Relaxed surfaces of W44Zr8Bi8Cs (P4/mmm)

Miller indices refer to the conventional cell with roughly a = 6.4 Å, c = 30.6 Å. A slab's termination, or an adsorbate's site, needn't be the most stable one. Unless it was free, the lattice is the bulk crystal's, which may come from another functional.

A (101) slab (16 Bi, 2 Cs, 88 W and 16 Zr atoms), relaxed in r2SCAN+rVV10 with the first 59 atoms held:
122
Lattice="6.3565 0 0 0 31.3614 0 0 0 30.8217" pbc="T T F"
W 0 26.336 12.626
W 3.178 26.336 12.626
W 1.589 2.996 12.663
W 4.767 2.996 12.663
W 1.589 21.45 13.238
W 4.767 21.45 13.238
W 1.589 6.046 13.295
W 4.767 6.046 13.295
Cs 0 13.748 13.266
W 0 29.429 13.266
W 3.178 29.429 13.266
W 0 1.16 13.906
W 3.178 1.16 13.906
W 1.589 24.5 13.869
W 4.767 24.5 13.869
Bi 1.593 10.196 14.158
Bi 4.763 10.196 14.158
Zr 0 19.297 14.415
Zr 3.178 19.299 14.415
W 0 4.256 14.547
W 3.178 4.257 14.547
W 1.589 27.566 14.503
W 4.767 27.566 14.503
W 0 22.596 15.097
W 3.178 22.596 15.097
W 1.589 30.648 15.141
W 4.767 30.648 15.141
Zr 0 7.553 15.23
Zr 3.178 7.557 15.23
Bi 1.593 16.655 15.495
Bi 4.763 16.655 15.495
W 0 25.692 15.738
W 3.178 25.692 15.738
W 1.589 2.352 15.776
W 4.767 2.352 15.776
W 1.589 20.806 16.35
W 4.767 20.806 16.35
W 1.589 5.402 16.407
W 4.767 5.402 16.407
W 0 28.785 16.378
W 3.178 28.785 16.378
W 0 0.516 17.019
W 3.178 0.516 17.019
W 1.589 23.856 16.981
W 4.767 23.856 16.981
Bi 1.593 9.553 17.262
Bi 4.763 9.553 17.262
Zr 0 18.655 17.527
Zr 3.178 18.651 17.527
W 1.589 26.921 17.616
W 4.767 26.921 17.616
W 0 3.612 17.659
W 3.178 3.612 17.659
W 0 21.952 18.21
W 3.178 21.951 18.21
Zr 0 6.911 18.342
Zr 3.178 6.909 18.342
W 1.589 30.004 18.254
W 4.767 30.004 18.254
Zr 0 21.775 7.715
Zr 3.178 21.842 7.803
Bi 1.596 19.336 8.59
Bi 4.761 19.336 8.59
W 3.178 24.262 8.933
W 0 24.052 9.002
W 3.178 26.782 9.599
W 0 27.231 9.677
W 1.578 22.208 10.036
W 4.778 22.208 10.036
W 0 29.839 10.212
W 3.178 30.285 10.312
W 1.567 25.179 10.81
W 4.789 25.179 10.81
W 3.178 1.543 10.856
Bi 1.591 10.431 10.888
Bi 4.766 10.431 10.888
W 0 1.973 10.954
Zr 0 20.064 11.19
Zr 3.178 20.067 11.187
W 1.613 28.226 11.402
W 4.743 28.226 11.402
W 0 4.694 11.557
W 3.178 5.003 11.641
Zr 0 8.039 12.029
W 0 23.248 12.013
W 3.178 23.259 11.984
W 1.566 31.293 12.03
W 4.791 31.293 12.03
Zr 3.178 8.064 12.078
Bi 1.593 17.483 12.173
Bi 4.763 17.483 12.173
Cs 0 14.306 18.382
W 1.583 1.68 18.819
W 4.774 1.68 18.819
W 0 25.082 18.844
W 3.178 25.02 18.852
W 3.178 28.124 19.492
W 1.853 20.405 19.587
W 4.504 20.405 19.587
W 0 28.084 19.565
W 1.594 4.751 19.655
W 4.763 4.751 19.655
W 1.329 23.192 20.016
W 5.028 23.192 20.016
W 0 31.141 20.043
Bi 1.538 17.628 20.101
Bi 4.818 17.628 20.101
W 3.178 31.204 20.077
W 1.733 26.25 20.573
W 4.624 26.25 20.573
W 3.178 2.745 20.703
W 0 2.789 20.658
Bi 1.589 7.944 20.826
Bi 4.768 7.944 20.826
W 1.773 29.477 21.291
W 4.583 29.477 21.291
W 1.38 0.802 21.947
W 4.976 0.802 21.947
Zr 3.178 5.578 21.917
Zr 0 5.595 21.954
W 1.588 3.324 22.603
W 4.768 3.324 22.603

A (101) slab (24 Bi, 3 Cs, 132 W and 24 Zr atoms), relaxed in r2SCAN+rVV10 with the first 59 atoms held:
183
Lattice="6.3565 0 0 0 31.3614 0 0 0 37.0463" pbc="T T F"
W 0 25.692 15.738
W 3.178 25.692 15.738
W 1.589 2.352 15.776
W 4.767 2.352 15.776
W 1.589 20.806 16.35
W 4.767 20.806 16.35
W 1.589 5.402 16.407
W 4.767 5.402 16.407
W 0 28.785 16.378
W 3.178 28.785 16.378
W 0 0.516 17.019
W 3.178 0.516 17.019
W 1.589 23.856 16.981
W 4.767 23.856 16.981
Bi 1.593 9.553 17.262
Bi 4.763 9.553 17.262
Zr 0 18.655 17.527
Zr 3.178 18.651 17.527
W 1.589 26.921 17.616
W 4.767 26.921 17.616
W 0 3.612 17.659
W 3.178 3.612 17.659
W 0 21.952 18.21
W 3.178 21.951 18.21
Zr 0 6.911 18.342
Zr 3.178 6.909 18.342
W 1.589 30.004 18.254
W 4.767 30.004 18.254
Bi 1.593 16.012 18.599
Bi 4.763 16.012 18.599
W 1.589 1.708 18.888
W 4.767 1.708 18.888
W 0 25.048 18.851
W 3.178 25.048 18.851
W 1.589 4.758 19.519
W 4.767 4.758 19.519
Cs 0 12.46 19.491
W 1.589 20.162 19.462
W 4.767 20.162 19.462
W 0 28.14 19.491
W 3.178 28.14 19.491
W 1.589 23.212 20.093
W 4.767 23.212 20.093
W 0 31.233 20.131
W 3.178 31.233 20.131
Bi 1.593 8.907 20.383
Bi 4.763 8.907 20.383
Zr 0 18.008 20.639
Zr 3.178 18.01 20.64
W 1.589 26.277 20.728
W 4.767 26.277 20.728
W 0 2.968 20.772
W 3.178 2.968 20.772
W 0 21.307 21.322
W 3.178 21.308 21.322
W 1.589 29.36 21.366
W 4.767 29.36 21.366
Zr 0 6.265 21.454
Zr 3.178 6.269 21.455
Zr 0 21.837 7.708
Zr 3.178 21.904 7.79
Bi 1.595 19.386 8.555
Bi 4.762 19.386 8.555
W 3.178 24.312 8.942
W 0 24.109 9.018
W 3.178 26.804 9.636
W 0 27.249 9.705
W 1.578 22.248 10.021
W 4.778 22.248 10.021
W 0 29.835 10.239
W 3.178 30.279 10.333
Bi 1.589 10.151 10.52
Bi 4.767 10.151 10.52
W 3.178 1.518 10.866
W 1.566 25.202 10.851
W 4.79 25.202 10.851
W 0 1.963 10.98
Zr 0 20.083 11.168
Zr 3.178 20.085 11.158
W 1.617 28.233 11.441
W 4.739 28.233 11.441
W 0 4.622 11.548
W 3.178 4.926 11.634
Zr 0 7.831 11.786
Zr 3.178 7.877 11.831
W 0 23.265 12.016
W 3.178 23.274 11.981
W 1.561 31.286 12.061
W 4.796 31.286 12.061
Bi 1.591 17.496 12.181
Bi 4.766 17.496 12.181
Cs 0 13.654 12.479
W 1.618 2.97 12.693
W 4.738 2.97 12.693
W 3.178 26.341 12.686
W 0 26.378 12.682
W 1.588 21.447 13.191
W 4.768 21.447 13.191
W 1.588 6.013 13.271
W 4.768 6.013 13.271
W 0 29.42 13.301
W 3.178 29.451 13.303
Bi 1.578 10.012 13.744
Bi 4.778 10.012 13.744
W 3.178 1.133 13.932
W 0 1.159 13.943
W 1.589 24.492 13.895
W 4.768 24.492 13.895
Zr 0 19.304 14.406
Zr 3.178 19.308 14.398
W 1.59 27.572 14.532
W 4.767 27.572 14.532
W 0 4.234 14.576
W 3.178 4.253 14.589
W 0 22.584 15.099
W 3.178 22.586 15.088
Zr 0 7.558 15.176
Zr 3.178 7.571 15.173
W 1.589 30.641 15.163
W 4.767 30.641 15.163
Bi 1.59 16.612 15.417
Bi 4.767 16.612 15.417
W 0 24.422 21.937
W 3.178 24.421 21.942
W 1.589 1.079 21.991
W 4.768 1.079 21.991
Bi 1.589 15.59 22.144
Bi 4.767 15.59 22.144
W 1.597 19.52 22.64
W 4.76 19.52 22.64
W 0 27.493 22.584
W 3.178 27.494 22.58
W 1.589 4.12 22.681
W 4.768 4.12 22.681
W 1.573 22.619 23.169
W 4.783 22.619 23.169
W 0 30.579 23.187
W 3.178 30.582 23.193
Bi 1.588 8.16 23.602
Bi 4.769 8.16 23.602
W 1.59 25.659 23.8
W 4.767 25.659 23.8
W 0 2.336 23.895
W 3.178 2.335 23.908
Zr 3.178 17.524 24.094
Zr 0 17.578 24.053
W 0 20.765 24.401
W 3.178 20.859 24.363
W 1.588 28.683 24.413
W 4.768 28.683 24.413
Zr 3.178 5.547 24.648
Zr 0 5.549 24.653
W 1.584 0.372 25.016
W 4.772 0.372 25.016
Cs 0 13.313 24.986
W 3.178 23.798 25.048
W 0 23.86 25.032
W 3.178 26.849 25.686
W 0 26.817 25.763
W 1.594 3.423 25.921
W 4.763 3.423 25.921
W 1.872 19.354 25.894
W 4.484 19.354 25.894
W 1.335 22.023 26.244
W 5.022 22.023 26.244
W 0 29.842 26.213
W 3.178 29.899 26.252
Bi 1.548 16.622 26.672
Bi 4.809 16.622 26.672
W 1.73 24.991 26.783
W 4.627 24.991 26.783
W 3.178 1.416 26.925
W 0 1.463 26.877
Bi 1.59 6.595 27.124
Bi 4.766 6.595 27.124
W 1.761 28.19 27.483
W 4.596 28.19 27.483
W 1.387 30.822 28.147
W 4.97 30.822 28.147
Zr 3.178 4.219 28.218
Zr 0 4.246 28.256
W 1.575 1.973 28.834
W 4.782 1.973 28.834

A (101) slab (24 Bi, 3 Cs, 132 W and 24 Zr atoms), relaxed in r2SCAN+rVV10 with the first 43 atoms held:
183
Lattice="6.3565 0 0 0 31.3614 0 0 0 35.0163" pbc="T T F"
W 0 23.24 15.606
W 3.178 23.24 15.606
W 1.589 31.292 15.65
W 4.767 31.292 15.65
Zr 0 8.2 15.738
Zr 3.178 8.198 15.738
Bi 1.593 17.301 15.995
Bi 4.763 17.301 15.995
W 0 26.336 16.247
W 3.178 26.336 16.247
W 1.589 2.996 16.284
W 4.767 2.996 16.284
W 1.589 6.046 16.915
W 4.767 6.046 16.915
Cs 0 13.748 16.887
W 1.589 21.45 16.858
W 4.767 21.45 16.858
W 0 29.429 16.887
W 3.178 29.429 16.887
W 0 1.16 17.527
W 3.178 1.16 17.527
W 1.589 24.5 17.489
W 4.767 24.5 17.489
Bi 1.593 10.196 17.779
Bi 4.763 10.196 17.779
Zr 0 19.297 18.035
Zr 3.178 19.299 18.036
W 1.589 27.566 18.124
W 4.767 27.566 18.124
W 0 4.256 18.168
W 3.178 4.257 18.168
W 0 22.596 18.718
W 3.178 22.596 18.718
W 1.589 30.648 18.762
W 4.767 30.648 18.762
Zr 0 7.553 18.85
Zr 3.178 7.557 18.851
Bi 1.593 16.655 19.116
Bi 4.763 16.655 19.116
W 1.589 2.352 19.396
W 4.767 2.352 19.396
W 0 25.692 19.359
W 3.178 25.692 19.359
Bi 1.59 11.33 7.804
Bi 4.766 11.33 7.804
Zr 0 22.568 8.281
Zr 3.178 22.561 8.277
W 0 2.898 8.436
W 3.178 2.903 8.441
W 3.178 5.945 9.018
W 0 6.011 9.019
Bi 1.588 20.057 9.013
Bi 4.769 20.057 9.013
W 1.591 29.428 9.039
W 4.765 29.428 9.039
Zr 0 9.042 9.116
Zr 3.178 9.037 9.109
W 0 24.928 9.437
W 3.178 24.916 9.438
W 1.587 1.151 9.468
W 4.77 1.151 9.468
W 1.585 4.169 10.103
W 4.772 4.169 10.103
W 0 27.641 10.07
W 3.178 27.641 10.072
Cs 0 15.035 10.428
W 1.59 22.922 10.517
W 4.767 22.922 10.517
W 1.592 7.209 10.614
W 4.764 7.209 10.614
W 0 30.678 10.699
W 3.178 30.679 10.702
Bi 1.592 11.25 11.001
Bi 4.764 11.25 11.001
W 0 2.372 11.37
W 3.178 2.373 11.369
W 1.589 25.848 11.362
W 4.767 25.848 11.362
Zr 0 20.744 11.641
Zr 3.178 20.744 11.64
W 0 5.485 12.005
W 3.178 5.48 12.009
W 1.59 28.849 11.971
W 4.767 28.849 11.971
Zr 0 8.814 12.464
Zr 3.178 8.822 12.466
W 0 23.925 12.494
W 3.178 23.925 12.495
W 1.589 0.535 12.578
W 4.768 0.535 12.578
Bi 1.589 18.172 12.679
Bi 4.767 18.172 12.679
W 1.589 3.617 13.205
W 4.767 3.617 13.205
W 0 26.988 13.189
W 3.178 26.989 13.189
W 1.59 22.099 13.687
W 4.767 22.099 13.687
W 1.59 6.71 13.787
W 4.767 6.71 13.787
W 0 30.066 13.807
W 3.178 30.066 13.807
W 0 1.796 14.443
W 3.178 1.797 14.442
W 1.589 25.135 14.407
W 4.767 25.135 14.407
Bi 1.59 10.771 14.482
Bi 4.766 10.771 14.482
Zr 0 19.968 14.901
Zr 3.178 19.962 14.899
W 1.59 28.213 15.045
W 4.767 28.213 15.045
W 0 4.906 15.073
W 3.178 4.904 15.075
W 1.589 20.776 19.978
W 4.767 20.776 19.978
W 0 28.786 19.975
W 3.178 28.785 19.976
W 1.591 5.408 20.057
W 4.766 5.408 20.057
W 0 0.505 20.599
W 3.178 0.503 20.604
W 1.589 23.865 20.575
W 4.768 23.865 20.575
Bi 1.589 9.498 21.032
Bi 4.767 9.498 21.032
Zr 0 18.618 21.231
Zr 3.178 18.613 21.231
W 1.589 26.944 21.21
W 4.767 26.944 21.21
W 0 3.614 21.26
W 3.178 3.607 21.27
W 0 21.972 21.793
W 3.178 21.972 21.792
W 1.598 30.006 21.845
W 4.758 30.006 21.845
Zr 0 6.901 22.046
Zr 3.178 6.897 22.048
W 1.586 1.66 22.443
W 4.77 1.66 22.443
W 0 25.099 22.419
W 3.178 25.098 22.418
Bi 1.59 16.139 22.634
Bi 4.767 16.139 22.634
W 1.589 20.207 23.106
W 4.767 20.207 23.106
W 0 28.16 23.058
W 3.178 28.156 23.057
W 1.598 4.704 23.189
W 4.759 4.704 23.189
W 1.589 23.323 23.649
W 4.767 23.323 23.649
W 0 31.166 23.657
W 3.178 31.186 23.737
Cs 0 12.329 23.832
W 0 2.844 24.267
W 3.178 2.788 24.324
W 1.589 26.326 24.321
W 4.768 26.326 24.321
Bi 1.59 8.471 24.507
Bi 4.766 8.471 24.507
Zr 0 18.307 24.617
Zr 3.178 18.306 24.62
W 3.178 21.522 24.849
W 0 21.523 24.851
W 1.6 29.366 24.962
W 4.756 29.366 24.962
Zr 0 5.848 25.25
Zr 3.178 5.845 25.275
W 1.357 0.986 25.545
W 4.999 0.986 25.545
W 0 24.521 25.54
W 3.178 24.511 25.533
Bi 1.59 15.982 25.896
Bi 4.767 15.982 25.896
W 0 27.58 25.982
W 3.178 27.589 25.988
W 1.616 3.544 26.161
W 4.74 3.544 26.161
W 1.59 20.151 26.311
W 4.766 20.151 26.311
W 1.589 22.697 26.664
W 4.768 22.697 26.664

A (100) slab (16 Bi, 2 Cs, 88 W and 16 Zr atoms), relaxed in r2SCAN+rVV10 with the first 61 atoms held:
122
Lattice="6.3565 0 0 0 30.7105 0 0 0 27.5039" pbc="T T F"
W 1.589 1.574 11.368
W 4.767 1.574 11.368
W 1.589 4.704 11.368
W 4.767 4.704 11.368
W 1.589 7.819 11.368
W 4.767 7.819 11.368
Bi 1.593 12.057 11.364
Bi 4.763 12.057 11.364
Bi 1.593 18.653 11.364
Bi 4.763 18.653 11.364
W 1.589 22.892 11.368
W 4.767 22.892 11.368
W 1.589 26.006 11.368
W 4.767 26.006 11.368
W 1.589 29.137 11.368
W 4.767 29.137 11.368
W 0 0 12.957
W 3.178 0 12.957
W 0 3.158 12.957
W 3.178 3.158 12.957
W 0 6.32 12.957
W 3.178 6.32 12.957
Zr 0 9.689 12.957
Zr 3.178 9.687 12.957
Cs 0 15.355 12.957
Zr 0 21.021 12.957
Zr 3.178 21.024 12.957
W 0 24.39 12.957
W 3.178 24.391 12.957
W 0 27.552 12.957
W 3.178 27.552 12.957
W 1.589 1.574 14.547
W 4.767 1.574 14.547
W 1.589 4.704 14.547
W 4.767 4.704 14.547
W 1.589 7.819 14.547
W 4.767 7.819 14.547
W 1.589 22.892 14.547
W 4.767 22.892 14.547
W 1.589 26.006 14.547
W 4.767 26.006 14.547
W 1.589 29.137 14.547
W 4.767 29.137 14.547
Bi 1.593 12.057 14.551
Bi 4.763 12.057 14.551
Bi 1.593 18.653 14.551
Bi 4.763 18.653 14.551
W 0 0 16.136
W 3.178 0 16.136
W 0 3.158 16.136
W 3.178 3.158 16.136
W 0 6.32 16.136
W 3.178 6.32 16.136
Zr 0 9.687 16.136
Zr 3.178 9.691 16.136
Zr 0 21.024 16.136
Zr 3.178 21.02 16.136
W 0 24.391 16.136
W 3.178 24.39 16.136
W 0 27.552 16.136
W 3.178 27.552 16.136
Bi 1.663 10.062 7.033
Bi 4.694 10.062 7.033
Bi 1.663 20.648 7.033
Bi 4.694 20.648 7.033
W 1.309 7.477 8.178
W 5.048 7.477 8.178
W 1.309 23.233 8.178
W 5.048 23.233 8.178
W 1.415 1.618 8.322
W 4.941 1.618 8.322
W 1.849 4.708 8.279
W 4.507 4.708 8.279
W 1.849 26.002 8.279
W 4.507 26.002 8.279
W 1.415 29.093 8.322
W 4.941 29.093 8.322
W 3.178 0 9.707
Zr 0 9.625 9.694
Zr 0 21.086 9.694
W 0 0 9.788
W 3.178 3.1 9.798
W 0 3.156 9.784
W 3.178 6.304 9.827
Zr 3.178 9.685 9.809
Zr 3.178 21.025 9.809
W 3.178 24.406 9.827
W 0 27.554 9.784
W 3.178 27.61 9.798
W 0 6.207 9.882
W 0 24.503 9.882
Cs 0 15.355 17.154
W 1.59 4.687 17.656
W 4.766 4.687 17.656
W 1.59 26.023 17.656
W 4.766 26.023 17.656
W 1.588 1.562 17.775
W 4.769 1.562 17.775
W 1.59 7.752 17.788
W 4.767 7.752 17.788
W 1.59 22.959 17.788
W 4.767 22.959 17.788
W 1.588 29.148 17.775
W 4.769 29.148 17.775
Bi 1.593 10.861 18.588
Bi 4.764 10.861 18.588
Bi 1.593 19.85 18.588
Bi 4.764 19.85 18.588
W 0 0 19.147
W 3.178 0 19.142
W 0 3.347 19.181
W 3.178 3.313 19.171
W 0 27.363 19.181
W 3.178 27.398 19.171
W 0 6.006 19.341
W 3.178 5.991 19.346
W 0 24.704 19.341
W 3.178 24.719 19.346
Zr 0 8.58 19.881
Zr 3.178 8.563 19.887
Zr 0 22.131 19.881
Zr 3.178 22.148 19.887
